Relaxed structures: Fm-3m RbI(110) on Pnma Sr3GeO(100)

2 cells of RbI(110) on 1 of Sr3GeO(100), with [001] along [001]; the film is strained by −2.6% and −2.7% in the plane and +2.1% along its normal. The learned potential PET-MAD placed the film on the substrate, for up to three pairs of terminations. DFT then relaxed up to 6 Å on each side of the interface, with the rest of the substrate held and the rest of the film rigid, and the same atoms of each slab alone.

The interface (14 Ge, 14 I, 14 O, 14 Rb and 42 Sr atoms), relaxed in r2SCAN+rVV10:
98
Lattice="7.1282 0 0 0 10.0686 0 0 0 56" pbc="T T F"
Sr 1.279 0.061 7.032
Sr 1.278 4.978 7.03
Sr 3.939 2.519 8.107
O 3.374 0.057 8.328
O 3.373 4.974 8.325
Sr 3.493 7.553 8.36
Ge 0.22 7.553 8.45
Ge 0.11 2.516 8.557
Sr 5.58 5.208 9.781
Sr 5.577 9.895 9.782
Sr 2.047 0.258 10.394
Sr 2.046 4.777 10.393
Ge 3.642 7.553 11.744
O 7.118 0.014 11.883
Sr 6.74 2.518 11.874
O 7.119 5.019 11.881
Sr 0.336 7.552 11.855
Ge 3.582 2.519 12.056
Sr 5.174 5.329 13.478
Sr 5.174 9.774 13.478
Sr 1.61 0.295 13.82
Sr 1.61 4.74 13.82
Ge 7.101 7.551 15.311
O 3.564 0 15.428
Sr 3.969 2.517 15.383
O 3.564 5.034 15.428
Ge 0.027 2.517 15.546
Sr 3.159 7.551 15.473
Sr 5.518 5.329 17.037
Sr 5.518 9.774 17.037
Sr 1.954 0.295 17.379
Sr 1.954 4.74 17.379
Sr 6.723 2.517 18.942
Ge 3.591 7.551 18.87
O 0 0 18.987
O 0 5.034 18.987
Sr 0.405 7.551 19.032
Ge 3.537 2.517 19.104
Sr 5.174 5.329 20.595
Sr 5.174 9.774 20.595
Sr 1.61 0.295 20.937
Sr 1.61 4.74 20.937
Ge 7.101 7.551 22.428
O 3.564 0 22.545
Sr 3.969 2.517 22.5
O 3.564 5.034 22.545
Sr 3.159 7.551 22.59
Ge 0.027 2.517 22.662
Sr 5.518 5.329 24.153
Sr 5.518 9.774 24.153
Sr 1.954 0.295 24.495
Sr 1.954 4.74 24.495
Ge 3.551 7.553 25.968
Sr 6.827 2.518 26.111
O 0.01 5.051 26.096
Sr 0.378 7.552 26.108
O 0.01 10.054 26.096
Ge 3.531 2.518 26.188
Sr 5.079 5.256 27.555
Sr 5.08 9.85 27.555
Sr 1.494 0.159 28.234
Sr 1.494 4.879 28.235
Sr 3.63 2.519 29.481
Ge 6.914 2.519 29.537
Ge 7.001 7.554 29.504
O 3.69 5.074 29.562
Sr 3.227 7.554 29.64
O 3.69 10.033 29.562
Sr 5.602 5.084 30.972
Sr 5.603 10.023 30.973
Rb 0.966 2.522 32.983
I 4.461 2.52 33.245
Rb 0.865 7.553 33.158
I 4.369 7.554 33.229
I 0.664 0.026 35.759
Rb 4.23 0.016 35.849
I 0.663 5.016 35.761
Rb 4.229 5.024 35.85
Rb 0.647 2.52 38.441
I 4.211 2.52 38.441
Rb 0.647 7.555 38.441
I 4.211 7.555 38.441
I 0.647 0.003 41.082
Rb 4.211 0.003 41.082
I 0.647 5.037 41.082
Rb 4.211 5.037 41.082
Rb 0.647 2.52 43.722
I 4.211 2.52 43.722
Rb 0.647 7.555 43.722
I 4.211 7.555 43.722
I 0.652 0.006 46.396
Rb 4.217 0.004 46.39
I 0.652 5.04 46.396
Rb 4.217 5.038 46.39
Rb 0.643 2.52 48.917
Rb 0.643 7.554 48.917
I 4.206 2.524 49.002
I 4.206 7.558 49.002

The strained slab of Fm-3m RbI(110) alone (14 I and 14 Rb atoms), relaxed in r2SCAN+rVV10:
28
Lattice="7.1282 0 0 0 10.0686 0 0 0 30.24" pbc="T T F"
I 4.173 2.516 7.207
I 4.168 7.554 7.196
Rb 0.612 2.53 7.295
Rb 0.606 7.564 7.299
I 0.61 0.017 9.822
I 0.623 5.048 9.824
Rb 4.188 5.037 9.803
Rb 4.179 10.059 9.801
Rb 0.62 2.522 12.484
I 4.184 2.522 12.484
Rb 0.62 7.556 12.484
I 4.184 7.556 12.484
I 0.62 0.005 15.124
Rb 4.184 0.005 15.124
I 0.62 5.039 15.124
Rb 4.184 5.039 15.124
Rb 0.62 2.522 17.764
I 4.184 2.522 17.764
Rb 0.62 7.556 17.764
I 4.184 7.556 17.764
I 0.625 0.008 20.438
Rb 4.19 0.005 20.432
I 0.625 5.042 20.438
Rb 4.19 5.04 20.432
Rb 0.616 2.522 22.96
I 4.179 2.526 23.044
Rb 0.616 7.556 22.96
I 4.179 7.56 23.044

The interface (14 Ge, 14 I, 14 O, 14 Rb and 42 Sr atoms), relaxed in r2SCAN+rVV10:
98
Lattice="7.1282 0 0 0 10.0686 0 0 0 56" pbc="T T F"
Sr 6.179 5.039 6.909
Sr 1.11 0.029 6.966
Sr 3.781 2.507 8.127
O 4.014 5.009 8.142
Sr 3.358 7.479 8.105
O 3.233 10.053 8.215
Ge 0.103 7.492 8.431
Ge 0.01 2.479 8.459
Sr 5.468 9.826 9.725
Sr 1.79 4.812 9.972
Sr 5.325 5.294 10.139
Sr 1.973 0.207 10.302
Ge 3.589 7.576 11.71
Sr 6.764 2.494 11.776
O 0.009 5.019 11.839
Sr 0.384 7.553 11.842
O 7.096 10.065 11.831
Ge 3.527 2.583 11.897
Sr 5.174 5.329 13.419
Sr 5.174 9.774 13.419
Sr 1.61 0.295 13.761
Sr 1.61 4.74 13.761
Sr 3.969 2.517 15.324
Ge 7.101 7.551 15.252
O 3.564 0 15.369
O 3.564 5.034 15.369
Sr 3.159 7.551 15.414
Ge 0.027 2.517 15.486
Sr 5.518 5.329 16.977
Sr 5.518 9.774 16.977
Sr 1.954 0.295 17.319
Sr 1.954 4.74 17.319
Ge 3.591 7.551 18.81
O 0 0 18.927
Sr 6.723 2.517 18.882
O 0 5.034 18.927
Ge 3.537 2.517 19.044
Sr 0.405 7.551 18.972
Sr 5.174 5.329 20.535
Sr 5.174 9.774 20.535
Sr 1.61 0.295 20.877
Sr 1.61 4.74 20.877
Sr 3.969 2.517 22.441
Ge 7.101 7.551 22.368
O 3.564 0 22.486
O 3.564 5.034 22.486
Sr 3.159 7.551 22.53
Ge 0.027 2.517 22.603
Sr 5.518 5.329 24.094
Sr 5.518 9.774 24.094
Sr 1.954 0.295 24.436
Sr 1.954 4.74 24.436
O 0.029 0.011 26.033
Sr 6.765 2.532 26.04
O 0.011 5.054 26.028
Ge 3.597 7.478 25.997
Ge 3.566 2.491 26.137
Sr 0.355 7.58 26.112
Sr 5.114 9.883 27.491
Sr 1.887 4.799 27.653
Sr 5.392 5.264 27.977
Sr 1.639 0.252 28.175
O 3.824 0.039 29.527
Ge 7.113 7.61 29.506
Ge 7.106 2.615 29.552
O 3.27 5.085 29.573
Sr 3.792 2.619 29.726
Sr 3.386 7.607 29.685
Sr 5.798 0.025 30.835
Sr 1.272 5.098 30.899
I 4.05 1.931 33.286
Rb 0.527 2.033 33.347
I 3.101 7.019 33.276
Rb 6.625 7.138 33.396
Rb 3.657 4.524 35.881
I 0.091 4.568 35.905
Rb 3.507 9.561 35.912
I 7.075 9.613 35.948
Rb 0.023 2.038 38.553
I 3.587 2.038 38.553
Rb 0.023 7.072 38.553
I 3.587 7.072 38.553
I 0.023 4.555 41.193
Rb 3.587 4.555 41.193
I 0.023 9.589 41.193
Rb 3.587 9.589 41.193
Rb 0.023 2.038 43.833
I 3.587 2.038 43.833
Rb 0.023 7.072 43.833
I 3.587 7.072 43.833
I 0.028 4.558 46.507
Rb 3.593 4.556 46.502
I 0.028 9.592 46.507
Rb 3.593 9.59 46.502
Rb 0.019 2.037 49.029
Rb 0.019 7.072 49.029
I 3.583 2.042 49.114
I 3.583 7.076 49.114
